Relaxed structures: P4/mbm KAlF4(001) on Cmcm NaAlF4(010)

3 cells of KAlF4(001) on 4 of NaAlF4(010), with [110] along [100]; the film is strained by +2.4% and −1.3% in the plane and +0.0% along its normal. The learned potential PET-MAD placed the film on the substrate, for up to three pairs of terminations. DFT then relaxed up to 6 Å on each side of the interface, with the rest of the substrate held and the rest of the film rigid, and the same atoms of each slab alone.

The interface (42 Al, 168 F, 18 K and 24 Na atoms), relaxed in r2SCAN+rVV10:
252
Lattice="-7.2127 0 0 -3.6063 -10.4296 0 0 0 53.76" pbc="T T F"
F -7.214 -10.393 7.397
F -3.608 -10.393 7.397
F -7.213 -7.847 7.407
F -3.607 -7.847 7.407
Na -9.018 -6.513 7.389
Na -5.412 -6.513 7.389
F -7.214 -5.179 7.397
F -3.608 -5.179 7.397
F -7.214 -2.632 7.407
F -3.607 -2.632 7.407
Na -5.412 -1.298 7.389
Na -1.806 -1.298 7.389
Al -7.213 -9.125 8.612
Al -3.607 -9.125 8.612
Al -7.213 -3.911 8.612
Al -3.607 -3.911 8.612
F -9.017 -9.128 8.707
F -5.41 -9.128 8.707
F -5.41 -3.913 8.707
F -1.804 -3.913 8.707
F -7.215 -7.828 9.918
F -3.609 -7.828 9.918
F -7.213 -5.219 9.911
F -3.607 -5.219 9.911
F -7.215 -2.613 9.918
F -3.609 -2.613 9.918
F -7.213 -0.004 9.911
F -3.607 -0.004 9.911
F -9.016 -6.518 11.121
F -5.409 -6.518 11.121
F -5.409 -1.303 11.121
F -1.803 -1.303 11.121
Al -7.212 -6.519 11.186
Al -3.606 -6.519 11.186
Al -7.212 -1.304 11.186
Al -3.606 -1.304 11.186
F -7.213 -7.764 12.449
F -3.606 -7.764 12.449
F -7.213 -5.274 12.449
F -3.606 -5.274 12.449
F -7.213 -2.549 12.449
F -3.606 -2.549 12.449
F -7.213 -0.059 12.449
F -3.606 -0.059 12.449
Na -9.016 -9.126 12.802
Na -5.41 -9.126 12.802
Na -5.41 -3.911 12.802
Na -1.803 -3.911 12.802
Na -7.213 -6.518 14.417
Na -3.606 -6.518 14.417
Na -7.213 -1.304 14.417
Na -3.606 -1.304 14.417
F -9.016 -10.371 14.771
F -5.41 -10.371 14.771
F -9.016 -7.881 14.771
F -5.41 -7.881 14.771
F -5.41 -5.156 14.771
F -1.803 -5.156 14.771
F -5.41 -2.666 14.771
F -1.803 -2.666 14.771
Al -9.016 -9.126 16.034
Al -5.41 -9.126 16.034
Al -5.41 -3.911 16.034
Al -1.803 -3.911 16.034
F -7.213 -9.126 16.098
F -3.606 -9.126 16.098
F -7.213 -3.911 16.098
F -3.606 -3.911 16.098
F -9.016 -7.822 17.301
F -5.41 -7.822 17.301
F -5.41 -5.215 17.301
F -1.803 -5.215 17.301
F -5.41 -2.607 17.301
F -1.803 -2.607 17.301
F -5.41 0 17.301
F -1.803 0 17.301
F -7.213 -6.518 18.504
F -3.606 -6.518 18.504
F -7.213 -1.304 18.504
F -3.606 -1.304 18.504
Al -9.016 -6.518 18.568
Al -5.41 -6.518 18.568
Al -5.41 -1.304 18.568
Al -1.803 -1.304 18.568
F -9.016 -7.764 19.831
F -5.41 -7.764 19.831
F -9.016 -5.274 19.831
F -5.41 -5.274 19.831
F -5.41 -2.549 19.831
F -1.803 -2.549 19.831
F -5.41 -0.059 19.831
F -1.803 -0.059 19.831
Na -7.213 -9.126 20.185
Na -3.606 -9.126 20.185
Na -7.213 -3.911 20.185
Na -3.606 -3.911 20.185
Na -9.016 -6.518 21.8
Na -5.41 -6.518 21.8
Na -5.41 -1.304 21.8
Na -1.803 -1.304 21.8
F -7.213 -10.371 22.153
F -3.606 -10.371 22.153
F -7.213 -7.881 22.153
F -3.606 -7.881 22.153
F -7.213 -5.156 22.153
F -3.606 -5.156 22.153
F -7.213 -2.666 22.153
F -3.606 -2.666 22.153
F -5.412 -3.909 23.328
Al -7.21 -9.127 23.42
Al -3.604 -9.125 23.421
Al -7.2 -3.911 23.406
Al -3.622 -3.911 23.415
F -5.407 -9.199 23.48
F -9.013 -9.053 23.479
F -1.801 -3.912 23.605
F -7.119 -7.769 24.623
F -7.117 -0.054 24.622
F -7.289 -10.418 24.707
F -3.683 -7.834 24.709
F -6.999 -5.182 24.715
F -3.822 -5.21 24.693
F -7.001 -2.642 24.717
F -3.818 -2.613 24.695
F -9.019 -6.389 25.612
F -1.805 -1.428 25.613
Al -7.259 -6.54 25.945
Al -7.257 -1.28 25.946
Al -3.559 -6.53 26.002
Al -3.558 -1.289 26.001
F -5.413 -6.646 26.135
F -5.41 -1.177 26.134
Na -5.458 -3.912 26.297
F -3.857 -10.375 27.07
F -7.468 -7.871 27.072
F -3.322 -7.75 27.233
F -7.301 -5.309 27.203
F -3.577 -5.216 27.167
F -3.571 -2.601 27.169
F -7.298 -2.507 27.207
F -3.321 -0.065 27.23
Na -9.027 -9.528 27.614
Na -5.423 -8.715 27.607
Na -1.742 -3.903 28.093
K -8.159 -7.141 29.344
K -4.608 -3.892 29.293
K -0.946 -0.647 29.348
F -9.675 -9.341 29.84
F -6.067 -8.877 29.838
F -6.156 -5.778 30.013
F -2.425 -5.224 30.027
F -2.429 -2.558 30.029
F -6.15 -2.001 30.016
F -2.87 -7.34 31.322
F -2.872 -0.443 31.325
F -4.324 -9.482 31.593
Al -9.74 -9.098 31.607
Al -6.134 -9.114 31.606
F -7.93 -8.73 31.589
F -6.532 -3.891 31.607
Al -2.551 -5.605 31.749
F -4.344 -5.241 31.718
F -4.343 -2.541 31.726
F -7.961 -6.006 31.812
Al -6.149 -5.643 31.752
Al -2.551 -2.178 31.751
Al -6.148 -2.139 31.755
F -0.747 -1.776 31.81
F -5.744 -7.386 31.926
F -5.745 -0.396 31.933
F -2.168 -3.892 32.19
F -6.195 -9.34 33.358
F -9.799 -8.866 33.358
F -2.658 -5.92 33.473
F -6.152 -5.512 33.507
F -6.156 -2.27 33.51
F -2.654 -1.862 33.476
K -8.012 -7.366 34.765
K -4.406 -7.366 34.765
K -8.012 -3.89 34.765
K -4.406 -3.89 34.765
K -4.406 -0.413 34.765
K -0.799 -0.413 34.765
F -9.815 -9.104 36.06
F -6.207 -9.103 36.06
F -6.208 -5.627 36.06
F -2.601 -5.627 36.06
F -6.207 -2.15 36.06
F -2.602 -2.151 36.06
F -4.404 -9.509 37.826
Al -9.813 -9.103 37.827
Al -6.208 -9.104 37.827
F -8.01 -8.697 37.828
F -5.773 -7.365 37.828
F -3.037 -7.366 37.827
F -8.01 -6.032 37.826
Al -6.207 -5.627 37.827
Al -2.601 -5.627 37.827
F -4.404 -5.221 37.828
F -6.644 -3.889 37.827
F -2.167 -3.889 37.828
F -4.404 -2.556 37.826
Al -6.208 -2.151 37.827
Al -2.601 -2.15 37.827
F -0.798 -1.744 37.828
F -5.773 -0.412 37.828
F -3.037 -0.413 37.827
F -9.815 -9.103 39.593
F -6.208 -9.104 39.593
F -6.208 -5.627 39.593
F -2.602 -5.628 39.593
F -6.208 -2.151 39.593
F -2.602 -2.15 39.593
K -8.012 -7.366 40.888
K -4.406 -7.366 40.888
K -8.012 -3.89 40.888
K -4.406 -3.89 40.888
K -4.406 -0.413 40.888
K -0.799 -0.413 40.888
F -9.818 -9.097 42.194
F -6.217 -9.1 42.194
F -6.211 -5.621 42.194
F -2.611 -5.624 42.194
F -6.217 -2.147 42.194
F -2.605 -2.144 42.194
F -4.41 -9.48 43.947
F -8.017 -6.004 43.947
F -4.41 -2.527 43.947
Al -9.82 -9.1 43.963
Al -6.213 -9.1 43.963
F -8.017 -8.723 43.955
F -5.785 -7.362 43.961
F -3.036 -7.362 43.964
Al -6.214 -5.624 43.963
Al -2.607 -5.624 43.963
F -4.411 -5.246 43.955
F -6.642 -3.886 43.964
F -2.179 -3.886 43.961
Al -6.213 -2.147 43.963
Al -2.607 -2.147 43.963
F -0.804 -1.77 43.955
F -5.785 -0.409 43.961
F -3.036 -0.409 43.964
F -9.826 -9.102 45.732
F -6.212 -9.1 45.732
F -6.22 -5.625 45.732
F -2.606 -5.624 45.732
F -6.212 -2.147 45.732
F -2.613 -2.149 45.732
K -4.413 -7.359 46.369
K -8.02 -3.883 46.369
K -4.413 -0.406 46.369

The strained slab of P4/mbm KAlF4(001) alone (18 Al, 72 F and 18 K atoms), relaxed in r2SCAN+rVV10:
108
Lattice="-7.2127 0 0 -3.6063 -10.4296 0 0 0 30.24" pbc="T T F"
K -7.958 -7.361 6.603
K -4.351 -3.884 6.603
K -0.745 -0.407 6.603
F -6.292 -9.261 7.231
F -9.9 -8.936 7.231
F -2.685 -5.785 7.23
F -6.294 -5.459 7.23
F -6.291 -2.307 7.23
F -2.687 -1.981 7.231
F -5.878 -7.361 8.795
F -2.272 -3.884 8.793
F -5.878 -0.407 8.797
F -4.453 -9.493 8.996
Al -9.861 -9.094 8.988
Al -6.255 -9.103 8.988
F -8.059 -8.703 8.994
F -8.06 -6.017 8.993
Al -6.254 -5.618 8.987
Al -2.648 -5.627 8.987
F -4.453 -5.226 8.993
F -4.453 -2.541 8.996
Al -6.254 -2.15 8.987
Al -2.648 -2.141 8.988
F -0.847 -1.75 8.992
F -3.055 -7.36 9.21
F -6.661 -3.884 9.208
F -3.054 -0.407 9.213
F -9.819 -9.251 10.747
F -6.213 -8.946 10.746
F -6.213 -5.775 10.745
F -2.607 -5.469 10.745
F -2.605 -2.3 10.746
F -6.215 -1.995 10.746
K -8.011 -7.362 12.053
K -4.404 -7.362 12.053
K -8.01 -3.886 12.053
K -4.404 -3.886 12.053
K -4.404 -0.409 12.053
K -0.798 -0.409 12.053
F -9.813 -9.1 13.349
F -6.206 -9.099 13.349
F -6.207 -5.623 13.349
F -2.6 -5.623 13.349
F -6.206 -2.146 13.349
F -2.6 -2.147 13.349
F -4.402 -9.505 15.114
Al -9.812 -9.099 15.115
Al -6.206 -9.1 15.115
F -8.009 -8.693 15.117
F -5.772 -7.361 15.116
F -3.036 -7.362 15.115
F -8.009 -6.028 15.114
Al -6.205 -5.623 15.115
Al -2.6 -5.623 15.115
F -4.402 -5.217 15.117
F -6.642 -3.885 15.115
F -2.166 -3.885 15.116
F -4.403 -2.552 15.114
Al -6.206 -2.147 15.115
Al -2.599 -2.146 15.115
F -0.796 -1.74 15.117
F -5.772 -0.408 15.116
F -3.036 -0.409 15.115
F -9.813 -9.099 16.881
F -6.207 -9.1 16.881
F -6.207 -5.623 16.881
F -2.6 -5.624 16.881
F -6.207 -2.147 16.881
F -2.601 -2.146 16.881
K -8.011 -7.362 18.176
K -4.404 -7.362 18.177
K -8.01 -3.886 18.177
K -4.404 -3.886 18.176
K -4.404 -0.409 18.177
K -0.798 -0.409 18.176
F -9.816 -9.093 19.483
F -6.215 -9.096 19.483
F -6.21 -5.617 19.483
F -2.609 -5.62 19.483
F -6.215 -2.143 19.483
F -2.603 -2.14 19.483
F -4.409 -9.476 21.236
F -8.015 -8.719 21.244
F -5.784 -7.358 21.249
F -8.015 -6 21.236
F -4.409 -5.242 21.244
F -2.178 -3.882 21.249
F -4.409 -2.523 21.236
F -0.803 -1.766 21.244
F -5.784 -0.405 21.249
Al -9.819 -9.096 21.251
Al -6.212 -9.096 21.251
F -3.034 -7.359 21.252
Al -6.212 -5.62 21.251
Al -2.606 -5.62 21.251
F -6.641 -3.882 21.252
Al -6.212 -2.143 21.251
Al -2.606 -2.143 21.251
F -3.034 -0.405 21.252
F -9.824 -9.098 23.02
F -6.21 -9.096 23.021
F -6.218 -5.621 23.02
F -2.604 -5.62 23.021
F -6.21 -2.143 23.021
F -2.612 -2.145 23.02
K -4.412 -7.355 23.658
K -8.018 -3.879 23.658
K -4.412 -0.402 23.658
